Relaxed surfaces of Ag2P3O9 (P63/mcm)

Miller indices refer to the conventional cell with roughly a = 6.7 Å, c = 9.9 Å. A slab's termination, or an adsorbate's site, needn't be the most stable one. Unless it was free, the lattice is the bulk crystal's, which may come from another functional.

A (10-10) slab with N added as an adsorbate (8 Ag, 1 N, 36 O and 12 P atoms, net moment 0.3 μB), relaxed in RPBE with the first 38 atoms held:
57
Lattice="6.8644 0 0 0 10.0667 0 0 0 24.6936" pbc="T T F"
O 1.869 1.223 5.971
O 1.869 3.81 5.971
O 4.995 6.257 5.971
O 4.995 8.843 5.971
Ag 0 0 6.227
Ag 0 5.033 6.227
P 2.318 2.517 6.619
P 4.547 7.55 6.619
O 3.951 2.517 6.775
O 2.914 7.55 6.775
O 5.797 1.213 7.995
P 5.033 2.517 8.011
O 5.797 3.82 7.995
O 1.067 6.246 7.995
P 1.832 7.55 8.011
O 1.067 8.854 7.995
O 1.862 2.517 8.175
O 5.003 7.55 8.175
O 4.17 2.517 9.403
O 2.694 7.55 9.403
P 2.564 2.517 9.628
P 4.3 7.55 9.628
Ag 0 0 10.106
Ag 0 5.033 10.106
O 2.177 1.212 10.299
O 2.177 3.821 10.299
O 4.688 6.246 10.299
O 4.688 8.854 10.299
O 5.609 1.212 11.895
O 5.609 3.821 11.895
O 1.255 6.246 11.895
O 1.255 8.854 11.895
Ag 3.432 0 12.088
Ag 3.432 5.033 12.088
P 5.996 2.517 12.565
P 0.868 7.55 12.565
O 0.738 2.517 12.791
O 6.126 7.55 12.791
O 2.815 3.374 14.047
O 5.431 2.449 14.121
O 4.352 6.369 14.148
O 1.502 7.474 14.098
P 5.152 7.622 14.068
O 4.435 8.955 14.127
P 1.54 2.649 14.165
O 1.893 1.095 14.689
N 0.818 0.206 14.86
O 0.616 3.254 15.302
O 6.221 7.679 15.409
P 0.931 7.779 15.53
P 5.84 3.023 15.588
O 1.324 9.367 15.826
Ag 4.519 0.184 15.936
O 5.321 4.375 15.946
Ag 3.334 5.44 16.192
O 5.677 1.911 16.601
O 1.554 6.976 16.612

A (10-10) slab with N added as an adsorbate (8 Ag, 1 N, 36 O and 12 P atoms, net moment 1.1 μB), relaxed in RPBE with the first 38 atoms held:
57
Lattice="6.8644 0 0 0 10.0667 0 0 0 24.6936" pbc="T T F"
O 1.869 1.223 5.971
O 1.869 3.81 5.971
O 4.995 6.257 5.971
O 4.995 8.843 5.971
Ag 0 0 6.227
Ag 0 5.033 6.227
P 2.318 2.517 6.619
P 4.547 7.55 6.619
O 3.951 2.517 6.775
O 2.914 7.55 6.775
O 5.797 1.213 7.995
P 5.033 2.517 8.011
O 5.797 3.82 7.995
O 1.067 6.246 7.995
P 1.832 7.55 8.011
O 1.067 8.854 7.995
O 1.862 2.517 8.175
O 5.003 7.55 8.175
O 4.17 2.517 9.403
O 2.694 7.55 9.403
P 2.564 2.517 9.628
P 4.3 7.55 9.628
Ag 0 0 10.106
Ag 0 5.033 10.106
O 2.177 1.212 10.299
O 2.177 3.821 10.299
O 4.688 6.246 10.299
O 4.688 8.854 10.299
O 5.609 1.212 11.895
O 5.609 3.821 11.895
O 1.255 6.246 11.895
O 1.255 8.854 11.895
Ag 3.432 0 12.088
Ag 3.432 5.033 12.088
P 5.996 2.517 12.565
P 0.868 7.55 12.565
O 0.738 2.517 12.791
O 6.126 7.55 12.791
O 2.638 3.734 13.962
O 4.295 6.313 14.02
P 1.729 2.549 14.074
O 5.387 2.472 14.115
P 5.176 7.538 14.104
O 1.467 7.587 14.074
O 4.534 8.909 14.218
O 2.277 1.171 14.295
O 0.693 2.926 15.362
O 6.164 7.316 15.382
P 5.997 2.776 15.553
P 0.916 7.351 15.594
Ag 3.407 5.137 15.968
Ag 3.123 9.683 15.951
O 1.347 5.999 16.104
O 5.297 3.83 16.338
N 5.916 1.14 16.428
O 1.263 8.576 16.408
O 4.813 0.853 16.868

A (10-10) slab (8 Ag, 36 O and 12 P atoms, net moment 1.6 μB), relaxed in RPBE with the first 38 atoms held:
56
Lattice="6.8644 0 0 0 10.0667 0 0 0 24.6936" pbc="T T F"
O 1.869 1.223 5.971
O 1.869 3.81 5.971
O 4.995 6.257 5.971
O 4.995 8.843 5.971
Ag 0 0 6.227
Ag 0 5.033 6.227
P 2.318 2.517 6.619
P 4.547 7.55 6.619
O 3.951 2.517 6.775
O 2.914 7.55 6.775
O 5.797 1.213 7.995
P 5.033 2.517 8.011
O 5.797 3.82 7.995
O 1.067 6.246 7.995
P 1.832 7.55 8.011
O 1.067 8.854 7.995
O 1.862 2.517 8.175
O 5.003 7.55 8.175
O 4.17 2.517 9.403
O 2.694 7.55 9.403
P 2.564 2.517 9.628
P 4.3 7.55 9.628
Ag 0 0 10.106
Ag 0 5.033 10.106
O 2.177 1.212 10.299
O 2.177 3.821 10.299
O 4.688 6.246 10.299
O 4.688 8.854 10.299
O 5.609 1.212 11.895
O 5.609 3.821 11.895
O 1.255 6.246 11.895
O 1.255 8.854 11.895
Ag 3.432 0 12.088
Ag 3.432 5.033 12.088
P 5.996 2.517 12.565
P 0.868 7.55 12.565
O 0.738 2.517 12.791
O 6.126 7.55 12.791
O 5.293 2.517 14.018
O 1.57 7.55 14.019
O 2.361 1.211 14.201
P 1.599 2.516 14.184
O 2.365 3.819 14.201
O 4.498 6.247 14.198
P 5.263 7.55 14.182
O 4.499 8.854 14.198
O 0.516 2.517 15.419
O 6.345 7.549 15.418
P 5.748 2.518 15.575
P 1.113 7.549 15.575
Ag 3.432 5.033 15.967
Ag 3.428 10.065 15.967
O 5.297 1.225 16.224
O 5.301 3.812 16.223
O 1.562 6.255 16.223
O 1.561 8.842 16.225

A (10-10) slab with H added as an adsorbate (8 Ag, 1 H, 36 O and 12 P atoms, net moment 0.9 μB), relaxed in RPBE with the first 38 atoms held:
57
Lattice="6.8644 0 0 0 10.0667 0 0 0 24.6936" pbc="T T F"
O 1.869 1.223 5.971
O 1.869 3.81 5.971
O 4.995 6.257 5.971
O 4.995 8.843 5.971
Ag 0 0 6.227
Ag 0 5.033 6.227
P 2.318 2.517 6.619
P 4.547 7.55 6.619
O 3.951 2.517 6.775
O 2.914 7.55 6.775
O 5.797 1.213 7.995
P 5.033 2.517 8.011
O 5.797 3.82 7.995
O 1.067 6.246 7.995
P 1.832 7.55 8.011
O 1.067 8.854 7.995
O 1.862 2.517 8.175
O 5.003 7.55 8.175
O 4.17 2.517 9.403
O 2.694 7.55 9.403
P 2.564 2.517 9.628
P 4.3 7.55 9.628
Ag 0 0 10.106
Ag 0 5.033 10.106
O 2.177 1.212 10.299
O 2.177 3.821 10.299
O 4.688 6.246 10.299
O 4.688 8.854 10.299
O 5.609 1.212 11.895
O 5.609 3.821 11.895
O 1.255 6.246 11.895
O 1.255 8.854 11.895
Ag 3.432 0 12.088
Ag 3.432 5.033 12.088
P 5.996 2.517 12.565
P 0.868 7.55 12.565
O 0.738 2.517 12.791
O 6.126 7.55 12.791
O 2.462 3.912 14.037
O 4.402 6.155 14.037
O 2.48 1.306 14.139
O 5.395 2.507 14.074
P 1.709 2.603 14.086
P 5.156 7.464 14.086
O 1.469 7.559 14.074
O 4.384 8.76 14.139
O 0.699 2.716 15.38
O 6.165 7.35 15.38
P 5.995 2.32 15.572
P 0.869 7.746 15.572
H 0 0 15.899
Ag 3.432 0 15.888
O 5.952 0.815 15.946
O 0.912 9.251 15.946
Ag 3.432 5.033 15.968
O 5.266 3.248 16.482
O 1.598 6.819 16.482

A (10-10) slab with H added as an adsorbate (8 Ag, 1 H, 36 O and 12 P atoms, net moment 1 μB), relaxed in RPBE with the first 38 atoms held:
57
Lattice="6.8644 0 0 0 10.0667 0 0 0 24.6936" pbc="T T F"
O 1.869 1.223 5.971
O 1.869 3.81 5.971
O 4.995 6.257 5.971
O 4.995 8.843 5.971
Ag 0 0 6.227
Ag 0 5.033 6.227
P 2.318 2.517 6.619
P 4.547 7.55 6.619
O 3.951 2.517 6.775
O 2.914 7.55 6.775
O 5.797 1.213 7.995
P 5.033 2.517 8.011
O 5.797 3.82 7.995
O 1.067 6.246 7.995
P 1.832 7.55 8.011
O 1.067 8.854 7.995
O 1.862 2.517 8.175
O 5.003 7.55 8.175
O 4.17 2.517 9.403
O 2.694 7.55 9.403
P 2.564 2.517 9.628
P 4.3 7.55 9.628
Ag 0 0 10.106
Ag 0 5.033 10.106
O 2.177 1.212 10.299
O 2.177 3.821 10.299
O 4.688 6.246 10.299
O 4.688 8.854 10.299
O 5.609 1.212 11.895
O 5.609 3.821 11.895
O 1.255 6.246 11.895
O 1.255 8.854 11.895
Ag 3.432 0 12.088
Ag 3.432 5.033 12.088
P 5.996 2.517 12.565
P 0.868 7.55 12.565
O 0.738 2.517 12.791
O 6.126 7.55 12.791
O 2.561 3.815 13.991
O 4.377 6.178 14.028
O 5.379 2.509 14.064
P 1.677 2.596 14.116
P 5.144 7.472 14.077
O 1.471 7.593 14.084
O 4.407 8.781 14.163
O 2.297 1.229 14.291
O 0.655 2.929 15.353
O 6.17 7.332 15.38
P 5.979 2.433 15.586
P 0.886 7.551 15.579
Ag 3.745 0.292 15.868
O 6.004 0.977 16.042
Ag 3.48 4.944 15.984
H 0.364 9.695 16.019
O 1.055 8.997 16.208
O 5.237 3.429 16.429
O 1.577 6.521 16.392

A (10-10) slab with C added as an adsorbate (8 Ag, 1 C, 36 O and 12 P atoms, net moment 1.5 μB), relaxed in RPBE with the first 38 atoms held:
57
Lattice="6.8644 0 0 0 10.0667 0 0 0 24.6936" pbc="T T F"
O 1.869 1.223 5.971
O 1.869 3.81 5.971
O 4.995 6.257 5.971
O 4.995 8.843 5.971
Ag 0 0 6.227
Ag 0 5.033 6.227
P 2.318 2.517 6.619
P 4.547 7.55 6.619
O 3.951 2.517 6.775
O 2.914 7.55 6.775
O 5.797 1.213 7.995
P 5.033 2.517 8.011
O 5.797 3.82 7.995
O 1.067 6.246 7.995
P 1.832 7.55 8.011
O 1.067 8.854 7.995
O 1.862 2.517 8.175
O 5.003 7.55 8.175
O 4.17 2.517 9.403
O 2.694 7.55 9.403
P 2.564 2.517 9.628
P 4.3 7.55 9.628
Ag 0 0 10.106
Ag 0 5.033 10.106
O 2.177 1.212 10.299
O 2.177 3.821 10.299
O 4.688 6.246 10.299
O 4.688 8.854 10.299
O 5.609 1.212 11.895
O 5.609 3.821 11.895
O 1.255 6.246 11.895
O 1.255 8.854 11.895
Ag 3.432 0 12.088
Ag 3.432 5.033 12.088
P 5.996 2.517 12.565
P 0.868 7.55 12.565
O 0.738 2.517 12.791
O 6.126 7.55 12.791
O 5.303 2.533 14.03
O 1.561 7.534 14.03
O 2.402 1.194 14.15
P 1.61 2.49 14.173
P 5.254 7.577 14.173
O 4.462 8.873 14.15
O 2.349 3.797 14.252
O 4.515 6.27 14.252
O 0.532 2.401 15.417
O 6.332 7.666 15.417
P 5.771 2.428 15.576
P 1.094 7.639 15.576
Ag 3.432 0 15.858
O 5.369 1.043 16.12
Ag 3.432 5.033 16.05
O 1.496 9.024 16.12
O 5.301 3.632 16.336
O 1.564 6.434 16.336
C 3.432 0 17.746

A (10-10) slab with C added as an adsorbate (8 Ag, 1 C, 36 O and 12 P atoms, net moment 0.7 μB), relaxed in RPBE with the first 38 atoms held:
57
Lattice="6.8644 0 0 0 10.0667 0 0 0 24.6936" pbc="T T F"
O 1.869 1.223 5.971
O 1.869 3.81 5.971
O 4.995 6.257 5.971
O 4.995 8.843 5.971
Ag 0 0 6.227
Ag 0 5.033 6.227
P 2.318 2.517 6.619
P 4.547 7.55 6.619
O 3.951 2.517 6.775
O 2.914 7.55 6.775
O 5.797 1.213 7.995
P 5.033 2.517 8.011
O 5.797 3.82 7.995
O 1.067 6.246 7.995
P 1.832 7.55 8.011
O 1.067 8.854 7.995
O 1.862 2.517 8.175
O 5.003 7.55 8.175
O 4.17 2.517 9.403
O 2.694 7.55 9.403
P 2.564 2.517 9.628
P 4.3 7.55 9.628
Ag 0 0 10.106
Ag 0 5.033 10.106
O 2.177 1.212 10.299
O 2.177 3.821 10.299
O 4.688 6.246 10.299
O 4.688 8.854 10.299
O 5.609 1.212 11.895
O 5.609 3.821 11.895
O 1.255 6.246 11.895
O 1.255 8.854 11.895
Ag 3.432 0 12.088
Ag 3.432 5.033 12.088
P 5.996 2.517 12.565
P 0.868 7.55 12.565
O 0.738 2.517 12.791
O 6.126 7.55 12.791
O 2.725 3.568 14.006
O 4.134 6.51 14.005
P 1.745 2.437 14.063
P 5.12 7.635 14.063
O 5.504 2.776 14.173
O 1.359 7.288 14.174
O 2.213 1.013 14.266
O 4.66 9.061 14.263
O 6.861 5.034 14.562
P 6.313 3.636 15.244
P 0.548 6.431 15.244
O 0.771 2.769 15.424
O 6.091 7.3 15.424
Ag 3.485 0.049 15.869
Ag 3.432 5.041 15.911
O 5.518 3.868 16.48
O 1.341 6.195 16.481
C 3.537 0.131 17.87
O 3.566 0.186 19.011

A (0001) slab (8 Ag, 36 O and 12 P atoms, net moment 3.9 μB), relaxed in r2SCAN:
56
Lattice="6.6301 0 0 -3.3151 5.7419 0 0 0 33.7968" pbc="T T F"
Ag 0 3.828 7.799
O 4.259 0.017 8.358
O 1.2 2.044 8.358
O 4.485 3.68 8.358
P 4.928 0.018 9.681
P 0.866 1.465 9.681
P 4.151 4.259 9.681
O -0.715 1.255 9.793
O 2.586 4.496 9.793
O -1.871 5.733 9.793
O 4.095 0.011 10.939
O 1.277 2.19 10.939
O 4.573 3.541 10.939
Ag 3.315 1.914 12.033
Ag 0 3.828 12.016
O 2.475 0.001 13.185
O 5.392 2.143 13.185
O 2.078 3.598 13.185
P 1.71 0.001 14.471
O 0.722 1.251 14.469
P 5.775 1.48 14.471
P 2.461 4.261 14.471
O -2.592 4.491 14.469
O 1.87 5.741 14.469
O 2.473 0.001 15.758
O 5.393 2.141 15.758
O 2.08 3.6 15.758
Ag 3.315 1.914 16.9
Ag 0 3.828 16.897
O 1.235 2.142 18.039
O -2.078 3.601 18.039
O 0.843 5.741 18.039
O 1.445 0.001 19.328
O 5.907 1.251 19.328
P 0.854 1.481 19.326
P -2.46 4.262 19.326
O 2.593 4.49 19.328
P 1.605 5.741 19.326
O 1.237 2.144 20.612
O -2.077 3.599 20.612
O 0.84 5.741 20.612
Ag 3.315 1.914 21.781
Ag 0 3.828 21.764
O -1.258 2.2 22.858
O 2.038 3.552 22.858
O -0.78 5.731 22.858
O 5.186 0.008 24.004
O 0.729 1.246 24.004
O 4.03 4.487 24.004
P -0.836 1.483 24.115
P 2.449 4.277 24.115
P -1.613 5.724 24.115
O -1.17 2.062 25.438
O 2.115 3.698 25.438
O -0.944 5.724 25.438
Ag 3.315 1.914 25.998

A (10-12) slab (12 Ag, 54 O and 18 P atoms, net moment 5.9 μB), relaxed in r2SCAN with the first 28 atoms held:
84
Lattice="6.6301 0 0 0 15.0311 0 0 0 26.5395" pbc="T T F"
O 1.237 3.886 11.93
O 2.078 11.401 11.93
P 4.17 1.438 12.314
O 2.474 6.992 12.287
P 5.775 8.953 12.314
O 0.841 14.508 12.287
O 2.593 1.262 12.463
O 0.722 8.778 12.463
Ag 3.315 4.795 12.652
Ag 0 12.311 12.652
O 4.552 2.773 12.87
O 5.393 10.289 12.87
P 1.605 0.306 13.27
O 4.759 0.306 13.27
P 1.71 7.822 13.27
O 5.186 7.822 13.27
O 5.393 5.355 13.67
O 4.552 12.871 13.67
Ag 0 3.333 13.887
Ag 3.315 10.849 13.887
O 0.722 6.866 14.077
O 2.593 14.382 14.077
P 5.775 6.691 14.225
P 4.17 14.206 14.225
O 0.841 1.136 14.252
O 2.474 8.652 14.252
O 2.078 4.243 14.61
O 1.237 11.758 14.61
O 1.235 5.811 7.243
O 2.08 13.326 7.243
P 0.758 5.994 8.601
P 2.557 13.509 8.601
O 4.169 3.761 8.7
O 5.78 5.74 8.71
O 5.776 11.276 8.7
O 4.165 13.256 8.71
Ag 3.199 1.833 9.127
Ag 0.116 9.349 9.127
O 1.053 7.307 9.339
O 2.262 14.822 9.339
O 1.316 4.828 9.59
P 4.815 4.796 9.551
O 1.999 12.344 9.59
P 5.13 12.312 9.551
O 0.938 2.366 9.881
O 2.377 9.882 9.881
Ag 0.082 0.28 10.171
Ag 3.233 7.796 10.171
O 3.946 5.676 10.412
O 5.999 13.192 10.412
P 0.719 3.714 10.532
P 2.596 11.23 10.532
O 5.802 4.06 10.584
O 4.143 11.576 10.584
O 4.601 1.121 10.912
O 5.344 8.637 10.912
O 5.344 7.007 15.627
O 4.601 14.523 15.627
O 4.143 4.068 15.956
P 2.596 4.414 16.007
O 5.802 11.584 15.956
P 0.719 11.93 16.007
O 5.999 2.452 16.128
O 3.946 9.968 16.128
Ag 0.082 0.333 16.368
Ag 3.233 7.848 16.368
O 2.377 5.762 16.658
O 0.938 13.278 16.658
O 1.999 3.3 16.95
O 1.316 10.816 16.95
P 5.13 3.332 16.989
P 4.815 10.848 16.989
O 2.262 0.822 17.201
O 1.053 8.337 17.201
Ag 0.116 6.295 17.413
Ag 3.199 13.811 17.413
O 4.165 2.388 17.829
O 5.776 4.368 17.84
O 5.78 9.904 17.829
O 4.169 11.883 17.84
P 2.557 2.135 17.938
P 0.758 9.65 17.938
O 2.08 2.318 19.297
O 1.235 9.833 19.297
